Relaxed structures from a DFT study of Os on Ir's site at the top of the slip by 1/6[11-2] on (111) in Ir (Fm-3m)

They can include metastable forms and reference structures, such as a clean host or a free molecule. Learned potentials proposed many of the starting structures, and made any amorphous part.

A guest at one site (Ir119Os), relaxed in r2SCAN with the slip held:
120
Lattice="8.1569 -4.7094 0 0 9.4187 0 -0.571 1.2401 22.2693" pbc="T T T"
Ir 5.438 -1.57 1.075
Ir 1.36 0.785 1.076
Ir 4.078 0.785 1.076
Ir 6.797 0.785 1.075
Ir -0.001 3.14 1.077
Ir 2.719 3.139 1.075
Ir 5.439 3.14 1.078
Ir 1.36 5.494 1.075
Ir 4.078 5.494 1.075
Ir 6.797 5.494 1.075
Ir 0 7.849 1.075
Ir 2.719 7.848 1.077
Ir 4.078 -0.784 3.297
Ir 6.799 -0.786 3.293
Ir 0.001 1.57 3.296
Ir 2.719 1.57 3.298
Ir 5.437 1.569 3.296
Ir 1.36 3.924 3.297
Ir 4.077 3.924 3.296
Ir 6.795 3.923 3.292
Ir 0 6.279 3.296
Ir 2.719 6.28 3.294
Ir 5.438 6.28 3.296
Ir 1.36 8.634 3.297
Ir 6.799 -2.355 5.518
Ir 2.718 0.001 5.52
Ir 5.442 -0.001 5.511
Ir 1.36 2.353 5.521
Ir 4.078 2.354 5.52
Ir 6.797 2.355 5.519
Ir 0 4.71 5.519
Ir 2.719 4.714 5.511
Ir 5.438 4.709 5.519
Ir 1.36 7.065 5.518
Ir 4.079 7.064 5.519
Ir -0.006 9.415 5.507
Ir 5.437 -1.569 7.735
Ir 6.795 0.784 7.736
Ir -0.006 3.143 7.73
Ir 5.442 3.141 7.735
Ir 1.36 5.493 7.735
Ir 4.076 5.492 7.736
Ir 6.799 5.494 7.734
Ir 2.719 7.842 7.73
Ir 0 7.85 7.734
Ir 1.373 0.792 7.758
Ir 4.07 0.792 7.751
Ir 2.721 3.129 7.751
Ir 4.075 -0.774 9.938
Ir 6.798 -0.786 9.938
Ir 0.01 1.573 9.936
Os 2.705 1.56 9.93
Ir 5.429 1.572 9.939
Ir 1.366 3.916 9.938
Ir 4.076 3.916 9.939
Ir 6.801 3.927 9.94
Ir -0.001 6.282 9.94
Ir 2.719 6.281 9.938
Ir 5.44 6.276 9.94
Ir 1.366 8.641 9.936
Ir 3.51 0.459 12.245
Ir 2.153 2.811 12.245
Ir 4.864 -1.899 12.259
Ir 7.583 -1.9 12.263
Ir 0.79 0.456 12.26
Ir 6.227 0.455 12.261
Ir 4.868 2.81 12.265
Ir 7.585 2.81 12.263
Ir 0.788 5.162 12.258
Ir 3.508 5.165 12.262
Ir 6.226 5.164 12.262
Ir 2.146 7.517 12.262
Ir 7.588 -3.469 14.465
Ir 3.507 -1.116 14.469
Ir 6.225 -1.114 14.465
Ir 2.149 1.241 14.463
Ir 4.866 1.24 14.465
Ir 7.587 1.24 14.466
Ir 0.786 3.595 14.469
Ir 3.507 3.594 14.465
Ir 6.227 3.595 14.467
Ir 2.147 5.948 14.465
Ir 4.868 5.95 14.466
Ir 0.79 8.305 14.465
Ir 6.226 -2.684 16.682
Ir 2.148 -0.329 16.682
Ir 4.867 -0.33 16.683
Ir 7.585 -0.33 16.683
Ir 0.789 2.024 16.682
Ir 3.507 2.025 16.681
Ir 6.227 2.025 16.683
Ir 2.148 4.38 16.682
Ir 4.867 4.38 16.684
Ir 7.586 4.38 16.683
Ir 0.788 6.735 16.683
Ir 3.507 6.734 16.683
Ir 4.867 -1.9 18.905
Ir 7.586 -1.9 18.905
Ir 0.789 0.455 18.905
Ir 3.508 0.456 18.905
Ir 6.227 0.455 18.903
Ir 2.148 2.81 18.902
Ir 4.866 2.81 18.905
Ir 7.586 2.81 18.905
Ir 0.789 5.164 18.905
Ir 3.507 5.165 18.904
Ir 6.227 5.165 18.904
Ir 2.148 7.519 18.905
Ir 7.586 -3.469 21.124
Ir 3.507 -1.114 21.125
Ir 6.226 -1.114 21.124
Ir 2.148 1.241 21.125
Ir 4.867 1.24 21.124
Ir 7.586 1.24 21.124
Ir 0.789 3.595 21.125
Ir 3.507 3.594 21.125
Ir 6.226 3.595 21.124
Ir 2.148 5.95 21.124
Ir 4.867 5.949 21.124
Ir 0.789 8.304 21.124

A guest at one site (Ir119Os), relaxed in r2SCAN with the slip held:
120
Lattice="8.1569 -4.7094 0 0 9.4187 0 -0.571 1.2401 22.2693" pbc="T T T"
Ir 5.439 -1.57 1.074
Ir 1.36 0.785 1.077
Ir 4.078 0.785 1.076
Ir 6.797 0.785 1.076
Ir 0 3.139 1.076
Ir 2.719 3.139 1.076
Ir 5.437 3.139 1.075
Ir 1.36 5.495 1.074
Ir 4.078 5.494 1.076
Ir 6.798 5.494 1.076
Ir 0 7.849 1.076
Ir 2.719 7.849 1.076
Ir 4.082 -0.787 3.289
Ir 6.798 -0.786 3.296
Ir 0.001 1.569 3.299
Ir 2.718 1.569 3.299
Ir 5.437 1.569 3.296
Ir 1.359 3.929 3.289
Ir 4.078 3.924 3.296
Ir 6.794 3.922 3.288
Ir 0 6.28 3.297
Ir 2.719 6.28 3.297
Ir 5.438 6.279 3.296
Ir 1.36 8.635 3.299
Ir 6.794 -2.353 5.516
Ir 2.711 0.005 5.53
Ir 5.438 0 5.518
Ir 1.36 2.346 5.53
Ir 4.082 2.356 5.515
Ir 6.797 2.355 5.518
Ir 0.001 4.708 5.519
Ir 2.719 4.709 5.518
Ir 5.438 4.709 5.518
Ir 1.359 7.061 5.517
Ir 4.078 7.065 5.518
Ir 0.007 9.422 5.528
Ir 5.437 -1.569 7.733
Os 1.365 0.788 7.746
Ir 4.061 0.784 7.734
Ir 6.798 0.786 7.734
Ir 0.006 3.126 7.734
Ir 2.71 3.125 7.734
Ir 5.438 3.139 7.732
Ir 1.36 5.493 7.733
Ir 4.079 5.494 7.735
Ir 6.814 5.494 7.733
Ir 0.008 7.863 7.733
Ir 2.71 7.861 7.734
Ir 4.081 -0.788 9.941
Ir 6.796 -0.784 9.936
Ir 0.001 1.562 9.927
Ir 2.723 1.572 9.931
Ir 5.439 1.569 9.935
Ir 1.358 3.928 9.941
Ir 4.078 3.926 9.935
Ir 6.795 3.923 9.941
Ir 0.002 6.279 9.936
Ir 2.719 6.278 9.936
Ir 5.439 6.281 9.937
Ir 1.353 8.638 9.928
Ir 4.867 -1.9 12.262
Ir 7.586 -1.895 12.266
Ir 0.787 0.454 12.258
Ir 3.506 0.455 12.259
Ir 6.226 0.456 12.26
Ir 2.148 2.809 12.259
Ir 4.867 2.809 12.261
Ir 7.586 2.81 12.261
Ir 0.788 5.164 12.262
Ir 3.507 5.164 12.26
Ir 6.226 5.165 12.261
Ir 2.152 7.517 12.267
Ir 7.586 -3.469 14.464
Ir 3.508 -1.115 14.469
Ir 6.226 -1.115 14.466
Ir 2.147 1.24 14.464
Ir 4.867 1.24 14.465
Ir 7.585 1.241 14.466
Ir 0.789 3.596 14.469
Ir 3.507 3.594 14.466
Ir 6.227 3.595 14.466
Ir 2.148 5.949 14.466
Ir 4.867 5.949 14.466
Ir 0.789 8.305 14.465
Ir 6.226 -2.685 16.683
Ir 2.148 -0.329 16.683
Ir 4.868 -0.33 16.682
Ir 7.586 -0.33 16.683
Ir 0.788 2.025 16.681
Ir 3.507 2.025 16.683
Ir 6.226 2.025 16.683
Ir 2.148 4.38 16.682
Ir 4.867 4.379 16.683
Ir 7.586 4.38 16.683
Ir 0.788 6.735 16.683
Ir 3.507 6.734 16.683
Ir 4.867 -1.899 18.905
Ir 7.586 -1.899 18.905
Ir 0.788 0.456 18.905
Ir 3.507 0.456 18.905
Ir 6.227 0.455 18.904
Ir 2.148 2.809 18.905
Ir 4.867 2.81 18.905
Ir 7.586 2.81 18.905
Ir 0.789 5.164 18.904
Ir 3.508 5.165 18.905
Ir 6.227 5.164 18.905
Ir 2.148 7.519 18.905
Ir 7.586 -3.469 21.125
Ir 3.508 -1.115 21.124
Ir 6.225 -1.114 21.126
Ir 2.148 1.24 21.125
Ir 4.867 1.24 21.124
Ir 7.586 1.24 21.124
Ir 0.789 3.595 21.125
Ir 3.508 3.595 21.126
Ir 6.226 3.595 21.124
Ir 2.148 5.95 21.124
Ir 4.867 5.949 21.124
Ir 0.789 8.303 21.126

A guest at one site (Ir119Os), relaxed in r2SCAN with the slip held:
120
Lattice="8.1569 -4.7094 0 0 9.4187 0 -0.571 1.2401 22.2693" pbc="T T T"
Ir 5.439 -1.57 1.076
Ir 1.359 0.786 1.079
Ir 4.082 0.783 1.069
Ir 6.798 0.785 1.077
Ir 0.001 3.139 1.079
Ir 2.718 3.139 1.079
Ir 5.437 3.139 1.077
Ir 1.359 5.499 1.069
Ir 4.078 5.494 1.077
Ir 6.793 5.492 1.069
Ir 0 7.85 1.076
Ir 2.719 7.849 1.077
Ir 4.078 -0.784 3.296
Ir 6.794 -0.783 3.294
Ir 0.007 1.574 3.307
Ir 2.711 1.574 3.308
Ir 5.437 1.57 3.297
Ir 1.359 3.916 3.308
Ir 4.081 3.926 3.294
Ir 6.798 3.925 3.297
Ir 0.001 6.278 3.296
Ir 2.718 6.279 3.297
Ir 5.439 6.28 3.297
Ir 1.36 8.631 3.294
Ir 6.811 -2.355 5.517
Ir 2.712 0.013 5.518
Ir 5.438 0 5.517
Os 1.359 2.355 5.516
Ir 4.064 2.355 5.517
Ir 6.798 2.354 5.517
Ir 0.008 4.697 5.517
Ir 2.712 4.697 5.517
Ir 5.438 4.709 5.517
Ir 1.36 7.064 5.517
Ir 4.078 7.064 5.517
Ir 0.007 9.431 5.517
Ir 5.438 -1.57 7.733
Ir 1.36 0.793 7.722
Ir 4.081 0.784 7.735
Ir 6.798 0.784 7.733
Ir 0.008 3.135 7.721
Ir 2.71 3.135 7.721
Ir 5.438 3.14 7.732
Ir 1.36 5.497 7.735
Ir 4.078 5.494 7.732
Ir 6.795 5.493 7.735
Ir 0 7.85 7.732
Ir 2.718 7.851 7.733
Ir 4.077 -0.785 9.937
Ir 6.794 -0.783 9.946
Ir 0 1.57 9.936
Ir 2.719 1.572 9.935
Ir 5.437 1.57 9.938
Ir 1.361 3.923 9.934
Ir 4.082 3.926 9.946
Ir 6.799 3.925 9.937
Ir -0.001 6.277 9.937
Ir 2.719 6.278 9.938
Ir 5.438 6.28 9.937
Ir 1.36 8.63 9.946
Ir 4.867 -1.899 12.261
Ir 7.587 -1.899 12.26
Ir 0.789 0.456 12.261
Ir 3.508 0.455 12.261
Ir 6.226 0.455 12.263
Ir 2.148 2.81 12.259
Ir 4.867 2.81 12.263
Ir 7.586 2.81 12.261
Ir 0.789 5.165 12.261
Ir 3.507 5.165 12.263
Ir 6.226 5.165 12.261
Ir 2.147 7.519 12.263
Ir 7.586 -3.469 14.466
Ir 3.507 -1.115 14.466
Ir 6.226 -1.115 14.467
Ir 2.148 1.24 14.466
Ir 4.867 1.24 14.466
Ir 7.586 1.24 14.467
Ir 0.789 3.595 14.464
Ir 3.507 3.595 14.467
Ir 6.227 3.595 14.466
Ir 2.148 5.95 14.466
Ir 4.868 5.949 14.466
Ir 0.788 8.304 14.467
Ir 6.227 -2.684 16.683
Ir 2.148 -0.33 16.683
Ir 4.867 -0.33 16.683
Ir 7.586 -0.33 16.684
Ir 0.789 2.026 16.683
Ir 3.507 2.025 16.683
Ir 6.226 2.025 16.683
Ir 2.148 4.379 16.684
Ir 4.867 4.38 16.683
Ir 7.586 4.38 16.683
Ir 0.789 6.734 16.683
Ir 3.507 6.734 16.683
Ir 4.867 -1.9 18.904
Ir 7.586 -1.899 18.905
Ir 0.789 0.454 18.907
Ir 3.508 0.455 18.904
Ir 6.225 0.456 18.907
Ir 2.148 2.81 18.906
Ir 4.867 2.81 18.904
Ir 7.586 2.81 18.904
Ir 0.789 5.165 18.905
Ir 3.508 5.165 18.906
Ir 6.226 5.165 18.904
Ir 2.148 7.519 18.904
Ir 7.586 -3.469 21.125
Ir 3.507 -1.115 21.125
Ir 6.227 -1.115 21.125
Ir 2.148 1.241 21.125
Ir 4.868 1.239 21.123
Ir 7.586 1.24 21.125
Ir 0.789 3.595 21.126
Ir 3.507 3.595 21.125
Ir 6.226 3.595 21.125
Ir 2.148 5.949 21.125
Ir 4.866 5.949 21.123
Ir 0.789 8.305 21.123

A guest at one site (Ir119Os), relaxed in r2SCAN with the slip held:
120
Lattice="8.1569 -4.7094 0 0 9.4187 0 -0.571 1.2401 22.2693" pbc="T T T"
Ir 5.437 -1.569 1.077
Ir 1.367 0.789 1.088
Ir 4.072 0.789 1.088
Ir 6.796 0.785 1.076
Ir -0.004 3.142 1.074
Ir 2.719 3.132 1.088
Ir 5.441 3.141 1.074
Ir 1.36 5.493 1.077
Ir 4.078 5.493 1.077
Ir 6.798 5.494 1.077
Ir 0 7.85 1.077
Ir 2.719 7.845 1.074
Ir 4.071 -0.772 3.296
Ir 6.798 -0.785 3.295
Ir 0.015 1.57 3.295
Os 2.718 1.569 3.294
Ir 5.423 1.57 3.295
Ir 1.367 3.912 3.295
Ir 4.071 3.912 3.295
Ir 6.797 3.924 3.295
Ir 0 6.279 3.295
Ir 2.719 6.279 3.295
Ir 5.438 6.279 3.295
Ir 1.367 8.646 3.295
Ir 6.798 -2.355 5.516
Ir 2.719 0.008 5.504
Ir 5.441 -0.002 5.518
Ir 1.367 2.351 5.504
Ir 4.071 2.351 5.504
Ir 6.796 2.355 5.516
Ir 0.001 4.709 5.516
Ir 2.719 4.713 5.518
Ir 5.437 4.708 5.516
Ir 1.36 7.065 5.516
Ir 4.078 7.065 5.516
Ir -0.003 9.417 5.518
Ir 5.438 -1.569 7.733
Ir 1.361 0.786 7.73
Ir 4.077 0.785 7.731
Ir 6.797 0.785 7.732
Ir -0.004 3.141 7.74
Ir 2.718 3.138 7.731
Ir 5.442 3.142 7.74
Ir 1.36 5.494 7.733
Ir 4.078 5.494 7.732
Ir 6.798 5.495 7.733
Ir 0 7.849 7.733
Ir 2.718 7.845 7.74
Ir 4.078 -0.785 9.938
Ir 6.798 -0.783 9.94
Ir 0 1.569 9.939
Ir 2.719 1.57 9.937
Ir 5.438 1.569 9.938
Ir 1.36 3.924 9.938
Ir 4.078 3.924 9.938
Ir 6.796 3.924 9.939
Ir 0 6.279 9.938
Ir 2.72 6.279 9.939
Ir 5.438 6.279 9.938
Ir 1.359 8.635 9.939
Ir 4.867 -1.899 12.262
Ir 7.586 -1.9 12.263
Ir 0.789 0.455 12.262
Ir 3.507 0.456 12.261
Ir 6.226 0.454 12.26
Ir 2.148 2.81 12.26
Ir 4.867 2.81 12.262
Ir 7.586 2.81 12.262
Ir 0.789 5.165 12.262
Ir 3.507 5.165 12.26
Ir 6.227 5.165 12.262
Ir 2.148 7.52 12.262
Ir 7.586 -3.469 14.467
Ir 3.507 -1.114 14.467
Ir 6.226 -1.115 14.467
Ir 2.148 1.241 14.467
Ir 4.867 1.24 14.466
Ir 7.586 1.24 14.466
Ir 0.789 3.595 14.467
Ir 3.507 3.594 14.467
Ir 6.226 3.595 14.466
Ir 2.148 5.949 14.466
Ir 4.867 5.949 14.466
Ir 0.789 8.304 14.467
Ir 6.226 -2.684 16.683
Ir 2.148 -0.331 16.685
Ir 4.867 -0.33 16.682
Ir 7.585 -0.329 16.685
Ir 0.789 2.025 16.684
Ir 3.507 2.025 16.684
Ir 6.226 2.025 16.682
Ir 2.148 4.38 16.683
Ir 4.868 4.38 16.685
Ir 7.586 4.38 16.683
Ir 0.789 6.734 16.683
Ir 3.507 6.734 16.683
Ir 4.867 -1.899 18.906
Ir 7.586 -1.9 18.905
Ir 0.788 0.456 18.905
Ir 3.507 0.456 18.905
Ir 6.228 0.454 18.904
Ir 2.148 2.81 18.907
Ir 4.867 2.81 18.905
Ir 7.586 2.81 18.906
Ir 0.789 5.165 18.905
Ir 3.507 5.164 18.905
Ir 6.225 5.164 18.904
Ir 2.148 7.52 18.904
Ir 7.582 -3.471 21.118
Ir 3.507 -1.114 21.126
Ir 6.227 -1.115 21.126
Ir 2.148 1.241 21.128
Ir 4.871 1.238 21.118
Ir 7.586 1.24 21.126
Ir 0.789 3.594 21.128
Ir 3.506 3.594 21.128
Ir 6.226 3.594 21.126
Ir 4.866 5.949 21.126
Ir 2.148 5.954 21.118
Ir 0.789 8.305 21.126

A guest at one site (Ir119Os), relaxed in r2SCAN with the slip held:
120
Lattice="8.1569 -4.7094 0 0 9.4187 0 -0.571 1.2401 22.2693" pbc="T T T"
Ir 5.438 -1.57 1.075
Os 1.36 0.785 1.076
Ir 4.064 0.785 1.076
Ir 6.798 0.785 1.075
Ir 0.007 3.127 1.075
Ir 2.712 3.127 1.076
Ir 5.438 3.14 1.076
Ir 1.359 5.494 1.075
Ir 4.078 5.494 1.076
Ir 6.812 5.494 1.075
Ir 0.007 7.861 1.076
Ir 2.712 7.861 1.076
Ir 4.082 -0.787 3.297
Ir 6.798 -0.785 3.294
Ir 0.007 1.565 3.282
Ir 2.712 1.566 3.283
Ir 5.437 1.57 3.294
Ir 1.359 3.928 3.297
Ir 4.078 3.924 3.294
Ir 6.794 3.923 3.297
Ir 0 6.28 3.294
Ir 2.718 6.28 3.294
Ir 5.439 6.279 3.294
Ir 1.359 8.642 3.283
Ir 6.794 -2.352 5.523
Ir 2.718 0.001 5.514
Ir 5.437 0 5.516
Ir 1.359 2.353 5.514
Ir 4.082 2.357 5.524
Ir 6.798 2.355 5.516
Ir 0 4.709 5.516
Ir 2.719 4.709 5.516
Ir 5.439 4.71 5.516
Ir 1.36 7.06 5.523
Ir 4.078 7.064 5.516
Ir 0.001 9.419 5.513
Ir 5.437 -1.569 7.735
Ir 1.359 0.785 7.732
Ir 4.078 0.785 7.733
Ir 6.797 0.785 7.733
Ir 0 3.139 7.734
Ir 2.719 3.139 7.733
Ir 5.439 3.141 7.735
Ir 1.359 5.493 7.735
Ir 4.078 5.494 7.733
Ir 6.798 5.494 7.733
Ir 0 7.849 7.733
Ir 2.719 7.849 7.733
Ir 4.079 -0.786 9.937
Ir 6.797 -0.785 9.939
Ir 0 1.569 9.937
Ir 2.719 1.57 9.938
Ir 5.438 1.57 9.939
Ir 1.359 3.925 9.937
Ir 4.078 3.924 9.939
Ir 6.797 3.925 9.937
Ir 0 6.279 9.939
Ir 2.719 6.279 9.939
Ir 5.438 6.28 9.939
Ir 1.359 8.634 9.938
Ir 4.867 -1.9 12.262
Ir 7.586 -1.899 12.262
Ir 0.789 0.456 12.262
Ir 3.507 0.456 12.261
Ir 6.226 0.455 12.262
Ir 2.148 2.809 12.262
Ir 4.867 2.81 12.262
Ir 7.586 2.81 12.261
Ir 0.789 5.165 12.261
Ir 3.507 5.164 12.262
Ir 6.226 5.165 12.261
Ir 2.148 7.519 12.262
Ir 7.586 -3.469 14.466
Ir 3.508 -1.114 14.466
Ir 6.225 -1.114 14.468
Ir 2.148 1.24 14.467
Ir 4.867 1.24 14.466
Ir 7.586 1.24 14.466
Ir 0.789 3.595 14.467
Ir 3.509 3.595 14.469
Ir 6.226 3.595 14.466
Ir 2.148 5.949 14.466
Ir 4.867 5.949 14.466
Ir 0.788 8.303 14.468
Ir 6.227 -2.684 16.683
Ir 2.148 -0.329 16.683
Ir 4.868 -0.33 16.682
Ir 7.586 -0.33 16.684
Ir 0.788 2.025 16.685
Ir 3.507 2.025 16.684
Ir 6.226 2.025 16.684
Ir 2.147 4.38 16.684
Ir 4.866 4.379 16.682
Ir 7.586 4.38 16.683
Ir 0.789 6.735 16.682
Ir 3.507 6.735 16.684
Ir 4.868 -1.9 18.906
Ir 7.587 -1.9 18.908
Ir 0.788 0.456 18.908
Ir 3.511 0.453 18.899
Ir 6.227 0.455 18.906
Ir 2.147 2.809 18.908
Ir 4.866 2.809 18.906
Ir 7.586 2.811 18.906
Ir 0.789 5.169 18.899
Ir 3.507 5.164 18.906
Ir 6.223 5.163 18.898
Ir 2.148 7.52 18.906
Ir 7.594 -3.465 21.137
Ir 3.507 -1.114 21.126
Ir 6.223 -1.113 21.123
Ir 2.14 1.244 21.137
Ir 4.866 1.24 21.126
Ir 7.587 1.239 21.126
Ir 0.788 3.586 21.137
Ir 3.511 3.597 21.123
Ir 6.227 3.596 21.126
Ir 2.147 5.949 21.126
Ir 4.868 5.95 21.126
Ir 0.789 8.301 21.123
